Relaxed structures from a DFT study of the reaction O-H* + O-Hf(OH)3* → (O)2Hf(OH)2* + H2O (condensation; following O-H* + HfCl4 → O-HfCl3* + HCl and then O-HfCl3* + H2O → O-HfCl2(OH)* + HCl and then O-HfCl2(OH)* + H2O → O-HfCl(OH)2* + HCl and then O-HfCl(OH)2* + H2O → O-Hf(OH)3* + HCl; the grafted Hf is bonded to one O and one OH of the surface) on amorphous SiO2 with 4.1 OH per nm²

They can include metastable forms and reference structures, such as a clean host or a free molecule. Learned potentials proposed many of the starting structures, and made any amorphous part.

A slab (H14HfO63Si29), relaxed in r2SCAN+rVV10 with the first 34 atoms held:
107
Lattice="12.0481 0 0 -0.1842 12.0409 0 0 0 27.5" pbc="T T F"
H 6.495 8.504 6
H 1.397 2.37 6.221
H 5.891 4.253 6.189
H 11.44 11.547 6.236
O 0.269 11.59 6.618
O 0.771 2.226 6.933
O 8.161 3.645 7.092
H 10.634 4.226 7.212
Si 6.606 3.958 7.436
Si 6.571 8.685 7.449
Si 0.771 0.764 7.654
O 7.192 10.182 7.744
H 2.94 4.14 7.884
Si 9.444 3.98 8.027
O 5.941 2.668 8.148
O 7.549 7.546 8.092
O 5.076 8.57 8.086
O 2.237 0.405 8.21
O 6.488 5.182 8.481
O 9.145 0.083 8.704
O 11.695 0.874 8.784
O 9.067 5.368 8.81
O 3.884 10.753 8.875
O 9.703 2.679 8.951
Si 7.654 6.183 8.968
Si 7.948 10.878 9
Si 3.326 0.06 9.346
Si 10.2 1.178 9.301
Si 4.285 9.267 9.312
O 8.806 9.659 9.647
O 2.968 8.441 9.835
O 6.863 11.426 10.101
O 5.329 9.28 10.562
O 2.308 11.819 10.685
Si 3.003 4.289 9.331
O 2.987 5.885 9.459
O 4.475 1.166 9.664
Si 5.366 2.521 9.681
O 4.38 3.752 9.985
O 1.802 3.565 10.151
O 7.304 6.445 10.521
Si 2.847 7.017 10.573
O 10.315 1.075 10.903
O 6.5 2.644 10.868
Si 9.223 9.489 11.207
O 1.412 6.787 11.292
O 10.717 9.985 11.477
O 11.727 3.231 11.559
O 4.149 7.015 11.557
Si 1.297 3.287 11.671
O 9.005 7.979 11.707
Si 7.099 11.468 11.707
O 9.032 3.166 11.781
Si 10.438 2.336 11.923
Si 7.648 7.124 11.933
Si 4.949 8.399 11.906
Si 2.018 0.267 12.149
O 7.886 0.858 12.096
Si 7.599 2.438 12.057
O 8.225 10.392 12.097
O 1.96 1.9 12.227
O 0.341 11.771 12.374
O 6.404 8.018 12.491
O 1.69 4.553 12.63
O 5.859 11.21 12.71
Si 1.169 6.099 12.75
O 3.928 9.224 12.838
Si 11.465 10.532 12.802
O 7.945 6.062 13.104
O 11.699 6.129 13.326
O 0.269 9.269 13.323
O 2.765 11.596 13.276
O 10.672 1.784 13.41
O 7.247 2.772 13.63
O 1.965 7.124 13.74
O 10.412 11.152 13.891
Si 3.341 10.234 13.962
Si 1.156 8.402 14.379
Si 5.942 11.197 14.359
Si 10.344 0.618 14.479
H 7.805 4.263 14.715
Si 8.224 6.411 14.669
H 8.031 10.453 14.654
O 8.778 0.802 14.843
O 6.225 0.673 14.867
Si 7.437 1.729 14.929
Si 11.232 6.471 14.874
O 9.703 7.014 14.854
O 2.263 9.459 14.895
O 7.127 10.206 14.884
O 4.566 10.61 14.932
H 7.11 8.321 15.216
O 8.102 4.928 15.365
O 7.131 7.36 15.37
O 0.108 7.725 15.41
O 11.399 5.143 15.745
O 11.311 0.758 15.763
H 11.445 1.633 16.134
O 7.403 2.578 16.259
H 10.772 4.957 16.492
H 6.389 6.309 17.066
Hf 7.762 4.075 17.525
O 6.541 5.56 17.65
O 9.693 4.585 17.663
H 10.144 4.545 18.511
O 7.529 3.23 19.229
H 7.075 3.125 20.061

A slab (H14HfO63Si29), relaxed in r2SCAN+rVV10 with the first 34 atoms held:
107
Lattice="12.0481 0 0 -0.1842 12.0409 0 0 0 27.5" pbc="T T F"
H 6.495 8.504 6
H 1.397 2.37 6.221
H 5.891 4.253 6.189
H 11.44 11.547 6.236
O 0.269 11.59 6.618
O 0.771 2.226 6.933
O 8.161 3.645 7.092
H 10.634 4.226 7.212
Si 6.606 3.958 7.436
Si 6.571 8.685 7.449
Si 0.771 0.764 7.654
O 7.192 10.182 7.744
H 2.94 4.14 7.884
Si 9.444 3.98 8.027
O 5.941 2.668 8.148
O 7.549 7.546 8.092
O 5.076 8.57 8.086
O 2.237 0.405 8.21
O 6.488 5.182 8.481
O 9.145 0.083 8.704
O 11.695 0.874 8.784
O 9.067 5.368 8.81
O 3.884 10.753 8.875
O 9.703 2.679 8.951
Si 7.654 6.183 8.968
Si 7.948 10.878 9
Si 3.326 0.06 9.346
Si 10.2 1.178 9.301
Si 4.285 9.267 9.312
O 8.806 9.659 9.647
O 2.968 8.441 9.835
O 6.863 11.426 10.101
O 5.329 9.28 10.562
O 2.308 11.819 10.685
Si 3.003 4.287 9.331
O 2.989 5.883 9.463
O 4.476 1.165 9.665
Si 5.367 2.52 9.681
O 4.38 3.75 9.986
O 1.8 3.564 10.148
O 7.296 6.45 10.519
Si 2.85 7.017 10.574
O 10.306 1.072 10.904
O 6.502 2.646 10.869
Si 9.234 9.49 11.202
O 1.415 6.785 11.296
O 10.733 9.971 11.466
O 11.723 3.23 11.557
O 4.151 7.018 11.559
Si 1.294 3.283 11.666
O 9.01 7.977 11.698
Si 7.098 11.447 11.717
O 9.029 3.152 11.799
Si 10.441 2.326 11.93
Si 7.646 7.14 11.922
Si 4.946 8.407 11.909
Si 2.012 0.265 12.146
O 7.853 0.849 12.126
Si 7.592 2.43 12.063
O 8.246 10.397 12.083
O 1.955 1.898 12.225
O 0.339 11.763 12.36
O 6.402 8.025 12.494
O 1.7 4.546 12.627
O 5.872 11.144 12.726
Si 1.18 6.09 12.751
O 3.913 9.221 12.839
Si 11.46 10.53 12.799
O 7.946 6.069 13.087
O 11.713 6.1 13.341
O 0.262 9.261 13.324
O 2.755 11.599 13.276
O 10.695 1.772 13.41
O 7.236 2.785 13.64
O 1.967 7.119 13.745
O 10.419 11.156 13.882
Si 3.333 10.24 13.961
Si 1.154 8.402 14.374
Si 5.964 11.142 14.383
Si 10.351 0.608 14.485
H 7.81 4.215 14.626
Si 8.24 6.376 14.647
O 6.248 0.637 14.844
O 8.818 0.898 14.9
Si 7.426 1.717 14.923
Si 11.256 6.451 14.884
O 9.717 6.955 14.868
O 2.255 9.459 14.897
O 4.544 10.619 14.938
H 7.117 9.31 15.043
O 7.181 10.275 14.963
O 8.116 4.861 15.303
O 7.172 7.363 15.346
O 0.116 7.714 15.414
O 11.348 0.742 15.755
O 11.441 5.137 15.786
H 11.499 1.627 16.093
H 6.755 6.945 16.139
O 7.295 2.572 16.264
H 10.784 4.937 16.49
Hf 7.683 4.114 17.412
O 6.521 5.741 17.366
O 9.61 4.533 17.668
H 5.965 6.007 18.101
H 10.036 4.508 18.528
O 7.228 3.454 19.149
H 6.923 2.825 19.796

A slab (H14HfO63Si29), relaxed in r2SCAN+rVV10 with the first 34 atoms held:
107
Lattice="12.0481 0 0 -0.1842 12.0409 0 0 0 27.5" pbc="T T F"
H 6.495 8.504 6
H 1.397 2.37 6.221
H 5.891 4.253 6.189
H 11.44 11.547 6.236
O 0.269 11.59 6.618
O 0.771 2.226 6.933
O 8.161 3.645 7.092
H 10.634 4.226 7.212
Si 6.606 3.958 7.436
Si 6.571 8.685 7.449
Si 0.771 0.764 7.654
O 7.192 10.182 7.744
H 2.94 4.14 7.884
Si 9.444 3.98 8.027
O 5.941 2.668 8.148
O 7.549 7.546 8.092
O 5.076 8.57 8.086
O 2.237 0.405 8.21
O 6.488 5.182 8.481
O 9.145 0.083 8.704
O 11.695 0.874 8.784
O 9.067 5.368 8.81
O 3.884 10.753 8.875
O 9.703 2.679 8.951
Si 7.654 6.183 8.968
Si 7.948 10.878 9
Si 3.326 0.06 9.346
Si 10.2 1.178 9.301
Si 4.285 9.267 9.312
O 8.806 9.659 9.647
O 2.968 8.441 9.835
O 6.863 11.426 10.101
O 5.329 9.28 10.562
O 2.308 11.819 10.685
Si 3.003 4.288 9.331
O 2.987 5.884 9.46
O 4.475 1.166 9.664
Si 5.367 2.521 9.681
O 4.381 3.753 9.985
O 1.803 3.564 10.151
O 7.303 6.445 10.521
Si 2.847 7.017 10.573
O 10.315 1.075 10.903
O 6.501 2.643 10.868
Si 9.223 9.488 11.206
O 1.412 6.788 11.293
O 10.718 9.982 11.475
O 11.727 3.232 11.559
O 4.149 7.016 11.558
Si 1.297 3.288 11.671
O 9.005 7.978 11.707
Si 7.1 11.468 11.707
O 9.032 3.166 11.781
Si 10.439 2.336 11.923
Si 7.648 7.123 11.933
Si 4.949 8.4 11.906
Si 2.018 0.267 12.149
O 7.888 0.858 12.095
Si 7.599 2.438 12.057
O 8.225 10.391 12.096
O 1.959 1.9 12.227
O 0.34 11.771 12.372
O 6.403 8.018 12.491
O 1.69 4.554 12.63
O 5.86 11.212 12.711
Si 1.169 6.099 12.75
O 3.927 9.226 12.838
Si 11.465 10.53 12.8
O 7.942 6.062 13.105
O 11.699 6.13 13.325
O 0.271 9.268 13.321
O 2.763 11.596 13.277
O 10.674 1.784 13.41
O 7.248 2.771 13.63
O 1.965 7.124 13.741
O 10.411 11.15 13.887
Si 3.341 10.235 13.962
Si 1.156 8.402 14.379
Si 5.943 11.197 14.36
Si 10.346 0.616 14.476
H 7.805 4.263 14.718
Si 8.223 6.411 14.67
H 8.031 10.451 14.656
O 8.781 0.8 14.841
O 6.228 0.672 14.87
Si 7.441 1.728 14.929
Si 11.231 6.473 14.872
O 9.702 7.015 14.851
O 2.263 9.459 14.896
O 7.127 10.204 14.884
O 4.566 10.612 14.932
H 7.108 8.32 15.216
O 8.103 4.928 15.367
O 7.13 7.359 15.372
O 0.107 7.726 15.409
O 11.397 5.144 15.743
O 11.317 0.751 15.758
H 11.468 1.626 16.123
O 7.411 2.578 16.259
H 10.772 4.964 16.494
H 6.376 6.301 17.066
Hf 7.764 4.077 17.525
O 6.529 5.551 17.648
O 9.69 4.608 17.666
H 10.139 4.574 18.514
O 7.541 3.23 19.225
H 7.112 3.046 20.055

A slab (H12HfO62Si29), relaxed in r2SCAN+rVV10 with the first 34 atoms held:
104
Lattice="12.0481 0 0 -0.1842 12.0409 0 0 0 27.5" pbc="T T F"
H 6.495 8.504 6
H 1.397 2.37 6.221
H 5.891 4.253 6.189
H 11.44 11.547 6.236
O 0.269 11.59 6.618
O 0.771 2.226 6.933
O 8.161 3.645 7.092
H 10.634 4.226 7.212
Si 6.606 3.958 7.436
Si 6.571 8.685 7.449
Si 0.771 0.764 7.654
O 7.192 10.182 7.744
H 2.94 4.14 7.884
Si 9.444 3.98 8.027
O 5.941 2.668 8.148
O 7.549 7.546 8.092
O 5.076 8.57 8.086
O 2.237 0.405 8.21
O 6.488 5.182 8.481
O 9.145 0.083 8.704
O 11.695 0.874 8.784
O 9.067 5.368 8.81
O 3.884 10.753 8.875
O 9.703 2.679 8.951
Si 7.654 6.183 8.968
Si 7.948 10.878 9
Si 3.326 0.06 9.346
Si 10.2 1.178 9.301
Si 4.285 9.267 9.312
O 8.806 9.659 9.647
O 2.968 8.441 9.835
O 6.863 11.426 10.101
O 5.329 9.28 10.562
O 2.308 11.819 10.685
Si 3.006 4.29 9.337
O 2.99 5.885 9.499
O 4.476 1.166 9.667
Si 5.37 2.521 9.676
O 4.384 3.752 9.986
O 1.81 3.558 10.157
O 7.292 6.414 10.527
Si 2.837 7.029 10.599
O 6.529 2.668 10.83
O 10.379 1.084 10.896
Si 9.214 9.47 11.205
O 1.408 6.792 11.331
O 10.737 9.893 11.447
O 11.745 3.257 11.591
O 4.121 7.06 11.606
Si 1.312 3.286 11.679
O 8.992 7.954 11.686
Si 7.138 11.51 11.713
O 9.09 3.188 11.785
O 8.015 0.888 11.937
Si 10.478 2.326 11.935
Si 7.633 7.113 11.927
Si 4.956 8.428 11.923
Si 7.649 2.447 11.991
Si 2.005 0.258 12.142
O 8.215 10.379 12.095
O 1.944 1.886 12.234
O 0.345 11.71 12.32
O 6.413 8.038 12.473
O 1.726 4.543 12.643
Si 1.189 6.079 12.785
Si 11.513 10.441 12.751
O 5.935 11.445 12.808
O 4.029 9.302 12.904
O 7.895 6.101 13.156
O 0.344 9.203 13.299
O 2.736 11.606 13.285
O 10.732 1.734 13.413
O 11.723 6.078 13.383
O 7.243 2.714 13.547
O 2.007 7.084 13.779
O 10.466 11.042 13.83
Si 3.371 10.294 14.002
Si 10.396 0.498 14.42
Si 1.209 8.373 14.402
Si 5.955 11.412 14.466
O 8.787 0.622 14.619
Si 8.199 6.672 14.655
O 9.702 7.25 14.702
Si 7.66 1.783 14.854
Si 11.153 6.53 14.866
O 2.314 9.445 14.911
H 7.989 10.661 14.876
O 7.083 10.345 14.976
O 4.543 10.83 14.968
O 6.347 0.848 15.11
H 7.085 8.622 15.111
H 7.472 4.642 15.26
O 7.127 7.661 15.286
O 0.144 7.682 15.429
O 8.118 5.292 15.573
O 11.253 0.585 15.761
O 10.919 5.25 15.807
O 8.206 2.763 15.994
H 11.153 1.352 16.373
Hf 9.608 4.048 16.723
O 10.885 2.674 17.331
H 11.583 2.712 17.986
O 9.097 4.849 18.371
H 8.532 5.51 18.765

A slab (H12HfO62Si29), relaxed in r2SCAN+rVV10 with the first 34 atoms held:
104
Lattice="12.0481 0 0 -0.1842 12.0409 0 0 0 27.5" pbc="T T F"
H 6.495 8.504 6
H 1.397 2.37 6.221
H 5.891 4.253 6.189
H 11.44 11.547 6.236
O 0.269 11.59 6.618
O 0.771 2.226 6.933
O 8.161 3.645 7.092
H 10.634 4.226 7.212
Si 6.606 3.958 7.436
Si 6.571 8.685 7.449
Si 0.771 0.764 7.654
O 7.192 10.182 7.744
H 2.94 4.14 7.884
Si 9.444 3.98 8.027
O 5.941 2.668 8.148
O 7.549 7.546 8.092
O 5.076 8.57 8.086
O 2.237 0.405 8.21
O 6.488 5.182 8.481
O 9.145 0.083 8.704
O 11.695 0.874 8.784
O 9.067 5.368 8.81
O 3.884 10.753 8.875
O 9.703 2.679 8.951
Si 7.654 6.183 8.968
Si 7.948 10.878 9
Si 3.326 0.06 9.346
Si 10.2 1.178 9.301
Si 4.285 9.267 9.312
O 8.806 9.659 9.647
O 2.968 8.441 9.835
O 6.863 11.426 10.101
O 5.329 9.28 10.562
O 2.308 11.819 10.685
Si 3.004 4.292 9.335
O 2.98 5.887 9.488
O 4.473 1.169 9.667
Si 5.369 2.523 9.678
O 4.38 3.753 9.984
O 1.804 3.573 10.162
O 7.309 6.415 10.531
Si 2.843 7.028 10.592
O 6.516 2.665 10.841
O 10.374 1.088 10.897
Si 9.208 9.468 11.208
O 1.412 6.795 11.332
O 10.723 9.925 11.457
O 11.735 3.266 11.589
O 4.128 7.045 11.595
Si 1.302 3.292 11.679
O 9 7.954 11.693
Si 7.132 11.504 11.708
O 9.07 3.19 11.78
O 7.998 0.885 11.948
Si 10.46 2.338 11.927
Si 7.649 7.094 11.95
Si 4.965 8.414 11.916
Si 7.633 2.446 12.01
Si 2.012 0.268 12.141
O 8.213 10.38 12.098
O 1.945 1.897 12.232
O 0.349 11.733 12.333
O 6.417 8.026 12.471
O 1.707 4.548 12.658
Si 1.195 6.09 12.783
Si 11.501 10.475 12.757
O 5.915 11.403 12.779
O 4.001 9.28 12.875
O 7.917 6.084 13.17
O 0.337 9.222 13.277
O 2.755 11.618 13.277
O 10.714 1.757 13.408
O 11.727 6.09 13.401
O 7.235 2.705 13.565
O 1.998 7.1 13.784
O 10.474 11.073 13.862
Si 3.38 10.29 13.976
Si 10.369 0.536 14.425
Si 1.218 8.414 14.377
Si 5.955 11.358 14.435
O 8.761 0.646 14.621
Si 8.18 6.604 14.706
O 9.682 7.293 14.676
Si 11.135 6.66 14.819
H 8.011 10.62 14.794
Si 7.579 1.755 14.865
O 2.31 9.474 14.899
O 7.106 10.32 14.937
O 4.559 10.761 14.956
O 6.284 0.798 15.064
H 7.077 8.578 15.071
O 7.096 7.627 15.278
O 0.142 7.755 15.419
O 8.238 5.339 15.666
O 11.222 0.692 15.77
O 10.946 5.383 15.88
O 8.008 2.611 16.142
H 11.695 4.81 16.107
H 11.194 1.572 16.209
Hf 9.175 4.054 16.773
O 10.96 3.074 16.995
H 11.233 2.783 17.87
O 8.733 4.453 18.587
H 8.039 4.898 19.072

A slab (H12HfO62Si29), relaxed in r2SCAN+rVV10 with the first 34 atoms held:
104
Lattice="12.0481 0 0 -0.1842 12.0409 0 0 0 27.5" pbc="T T F"
H 6.495 8.504 6
H 1.397 2.37 6.221
H 5.891 4.253 6.189
H 11.44 11.547 6.236
O 0.269 11.59 6.618
O 0.771 2.226 6.933
O 8.161 3.645 7.092
H 10.634 4.226 7.212
Si 6.606 3.958 7.436
Si 6.571 8.685 7.449
Si 0.771 0.764 7.654
O 7.192 10.182 7.744
H 2.94 4.14 7.884
Si 9.444 3.98 8.027
O 5.941 2.668 8.148
O 7.549 7.546 8.092
O 5.076 8.57 8.086
O 2.237 0.405 8.21
O 6.488 5.182 8.481
O 9.145 0.083 8.704
O 11.695 0.874 8.784
O 9.067 5.368 8.81
O 3.884 10.753 8.875
O 9.703 2.679 8.951
Si 7.654 6.183 8.968
Si 7.948 10.878 9
Si 3.326 0.06 9.346
Si 10.2 1.178 9.301
Si 4.285 9.267 9.312
O 8.806 9.659 9.647
O 2.968 8.441 9.835
O 6.863 11.426 10.101
O 5.329 9.28 10.562
O 2.308 11.819 10.685
Si 3.018 4.292 9.338
O 2.995 5.886 9.503
O 4.474 1.167 9.666
Si 5.375 2.516 9.677
O 4.397 3.753 9.987
O 1.824 3.558 10.159
O 7.296 6.407 10.529
Si 2.837 7.03 10.603
O 6.536 2.637 10.831
O 10.389 1.089 10.896
Si 9.207 9.46 11.203
O 1.407 6.793 11.335
O 10.732 9.893 11.436
O 11.749 3.277 11.572
O 4.12 7.062 11.609
Si 1.317 3.296 11.678
O 8.995 7.945 11.682
Si 7.139 11.508 11.712
O 9.09 3.187 11.771
Si 10.485 2.346 11.916
Si 7.637 7.101 11.934
Si 4.96 8.427 11.924
O 8.04 0.873 11.962
Si 7.657 2.434 11.997
Si 2.002 0.262 12.14
O 8.206 10.367 12.094
O 1.933 1.889 12.234
O 0.339 11.715 12.328
O 6.417 8.034 12.468
O 1.726 4.55 12.646
Si 11.506 10.44 12.736
Si 1.185 6.086 12.794
O 5.927 11.456 12.795
O 4.033 9.305 12.904
O 7.901 6.101 13.169
O 0.338 9.218 13.304
O 2.733 11.612 13.283
O 10.757 1.755 13.397
O 11.726 6.092 13.401
O 7.261 2.713 13.545
O 2.01 7.098 13.778
O 10.434 11.044 13.809
Si 3.38 10.302 13.998
Si 10.415 0.519 14.375
Si 1.21 8.381 14.402
Si 5.962 11.431 14.455
O 8.853 0.702 14.727
Si 8.202 6.689 14.667
O 9.704 7.281 14.693
Si 7.663 1.837 14.895
Si 11.147 6.545 14.887
O 2.31 9.465 14.907
O 7.103 10.372 14.949
H 8.008 10.691 14.856
O 4.552 10.844 14.96
O 6.372 0.857 15.099
H 7.095 8.654 15.078
O 7.123 7.695 15.262
H 7.467 4.676 15.386
O 0.142 7.712 15.433
O 8.123 5.348 15.625
O 11.422 0.639 15.653
O 10.912 5.287 15.837
O 8.105 2.856 16.026
H 11.518 11.854 16.053
Hf 9.597 4.083 16.795
H 11.227 1.944 16.91
O 10.796 2.702 17.319
O 9.09 4.84 18.478
H 8.51 5.52 18.815

A slab (H12HfO62Si29), relaxed in r2SCAN+rVV10 with the first 34 atoms held:
104
Lattice="12.0481 0 0 -0.1842 12.0409 0 0 0 27.5" pbc="T T F"
H 6.495 8.504 6
H 1.397 2.37 6.221
H 5.891 4.253 6.189
H 11.44 11.547 6.236
O 0.269 11.59 6.618
O 0.771 2.226 6.933
O 8.161 3.645 7.092
H 10.634 4.226 7.212
Si 6.606 3.958 7.436
Si 6.571 8.685 7.449
Si 0.771 0.764 7.654
O 7.192 10.182 7.744
H 2.94 4.14 7.884
Si 9.444 3.98 8.027
O 5.941 2.668 8.148
O 7.549 7.546 8.092
O 5.076 8.57 8.086
O 2.237 0.405 8.21
O 6.488 5.182 8.481
O 9.145 0.083 8.704
O 11.695 0.874 8.784
O 9.067 5.368 8.81
O 3.884 10.753 8.875
O 9.703 2.679 8.951
Si 7.654 6.183 8.968
Si 7.948 10.878 9
Si 3.326 0.06 9.346
Si 10.2 1.178 9.301
Si 4.285 9.267 9.312
O 8.806 9.659 9.647
O 2.968 8.441 9.835
O 6.863 11.426 10.101
O 5.329 9.28 10.562
O 2.308 11.819 10.685
Si 3.007 4.291 9.337
O 2.99 5.885 9.499
O 4.476 1.167 9.667
Si 5.37 2.521 9.676
O 4.385 3.752 9.986
O 1.811 3.558 10.157
O 7.293 6.413 10.527
Si 2.837 7.029 10.599
O 6.529 2.667 10.829
O 10.38 1.084 10.896
Si 9.214 9.469 11.205
O 1.407 6.792 11.332
O 10.737 9.893 11.448
O 11.746 3.257 11.59
O 4.121 7.06 11.606
Si 1.313 3.286 11.679
O 8.992 7.954 11.687
Si 7.137 11.51 11.713
O 9.09 3.188 11.784
O 8.016 0.888 11.938
Si 10.478 2.326 11.934
Si 7.634 7.112 11.928
Si 4.956 8.428 11.923
Si 7.649 2.447 11.99
Si 2.005 0.258 12.142
O 8.213 10.378 12.095
O 1.944 1.887 12.235
O 0.345 11.711 12.321
O 6.413 8.037 12.473
O 1.727 4.544 12.643
Si 1.188 6.079 12.785
Si 11.512 10.443 12.752
O 5.935 11.446 12.807
O 4.03 9.302 12.904
O 7.896 6.102 13.159
O 0.342 9.204 13.3
O 2.736 11.606 13.284
O 10.732 1.736 13.412
O 11.723 6.078 13.385
O 7.243 2.715 13.545
O 2.007 7.085 13.778
O 10.464 11.044 13.829
Si 3.372 10.295 14.002
Si 10.397 0.5 14.42
Si 1.209 8.374 14.401
Si 5.955 11.414 14.465
O 8.788 0.627 14.623
Si 8.199 6.675 14.657
O 9.703 7.253 14.704
Si 7.659 1.786 14.854
Si 11.153 6.531 14.868
O 2.315 9.446 14.91
H 7.99 10.666 14.879
O 7.084 10.348 14.976
O 4.543 10.831 14.967
O 6.347 0.85 15.109
H 7.085 8.627 15.11
H 7.465 4.651 15.275
O 7.126 7.666 15.284
O 0.145 7.682 15.429
O 8.116 5.298 15.58
O 11.257 0.586 15.759
O 10.916 5.252 15.81
O 8.201 2.769 15.994
H 11.159 1.354 16.371
Hf 9.605 4.048 16.724
O 10.881 2.67 17.328
H 11.538 2.685 18.026
O 9.098 4.834 18.379
H 8.488 5.429 18.81

A slab (H12HfO62Si29), relaxed in r2SCAN+rVV10 with the first 34 atoms held:
104
Lattice="12.0481 0 0 -0.1842 12.0409 0 0 0 27.5" pbc="T T F"
H 6.495 8.504 6
H 1.397 2.37 6.221
H 5.891 4.253 6.189
H 11.44 11.547 6.236
O 0.269 11.59 6.618
O 0.771 2.226 6.933
O 8.161 3.645 7.092
H 10.634 4.226 7.212
Si 6.606 3.958 7.436
Si 6.571 8.685 7.449
Si 0.771 0.764 7.654
O 7.192 10.182 7.744
H 2.94 4.14 7.884
Si 9.444 3.98 8.027
O 5.941 2.668 8.148
O 7.549 7.546 8.092
O 5.076 8.57 8.086
O 2.237 0.405 8.21
O 6.488 5.182 8.481
O 9.145 0.083 8.704
O 11.695 0.874 8.784
O 9.067 5.368 8.81
O 3.884 10.753 8.875
O 9.703 2.679 8.951
Si 7.654 6.183 8.968
Si 7.948 10.878 9
Si 3.326 0.06 9.346
Si 10.2 1.178 9.301
Si 4.285 9.267 9.312
O 8.806 9.659 9.647
O 2.968 8.441 9.835
O 6.863 11.426 10.101
O 5.329 9.28 10.562
O 2.308 11.819 10.685
Si 3.004 4.291 9.338
O 2.985 5.884 9.503
O 4.476 1.167 9.669
Si 5.371 2.523 9.678
O 4.383 3.752 9.985
O 1.809 3.558 10.161
O 7.288 6.42 10.523
Si 2.837 7.03 10.603
O 6.526 2.673 10.839
O 10.378 1.082 10.896
Si 9.221 9.469 11.201
O 1.411 6.794 11.343
O 10.748 9.885 11.431
O 11.745 3.252 11.602
O 4.123 7.061 11.607
Si 1.312 3.285 11.683
O 8.995 7.955 11.684
Si 7.141 11.507 11.713
O 9.091 3.184 11.795
O 8.01 0.888 11.937
Si 10.478 2.318 11.942
Si 7.634 7.117 11.922
Si 4.958 8.429 11.924
Si 7.648 2.447 12
Si 2.008 0.258 12.142
O 8.227 10.383 12.093
O 1.946 1.887 12.237
O 0.348 11.71 12.319
O 6.416 8.043 12.473
O 1.727 4.542 12.649
Si 11.524 10.431 12.736
Si 1.191 6.078 12.796
O 5.943 11.432 12.811
O 4.027 9.301 12.903
O 7.895 6.096 13.141
O 0.363 9.196 13.276
O 2.741 11.61 13.285
O 10.734 1.715 13.416
O 11.727 6.076 13.4
O 7.254 2.707 13.563
O 2.011 7.079 13.793
O 10.469 11.016 13.815
Si 3.374 10.296 14.001
Si 10.396 0.468 14.41
Si 1.214 8.378 14.399
Si 5.963 11.395 14.47
O 8.786 0.59 14.602
Si 8.201 6.654 14.644
O 9.697 7.252 14.691
Si 7.673 1.759 14.861
Si 11.152 6.547 14.876
O 2.314 9.452 14.91
H 7.99 10.622 14.876
O 7.079 10.318 14.981
O 4.545 10.825 14.969
O 6.356 0.831 15.117
H 7.073 8.585 15.128
H 7.497 4.607 15.197
O 7.116 7.621 15.286
O 0.138 7.707 15.426
O 8.14 5.25 15.527
O 11.243 0.538 15.759
O 10.924 5.29 15.848
O 8.238 2.717 16.011
H 11.153 1.323 16.348
Hf 9.611 4.045 16.712
O 10.992 2.72 17.207
H 11.898 2.919 17.451
O 9.058 4.79 18.367
H 9.111 4.842 19.318
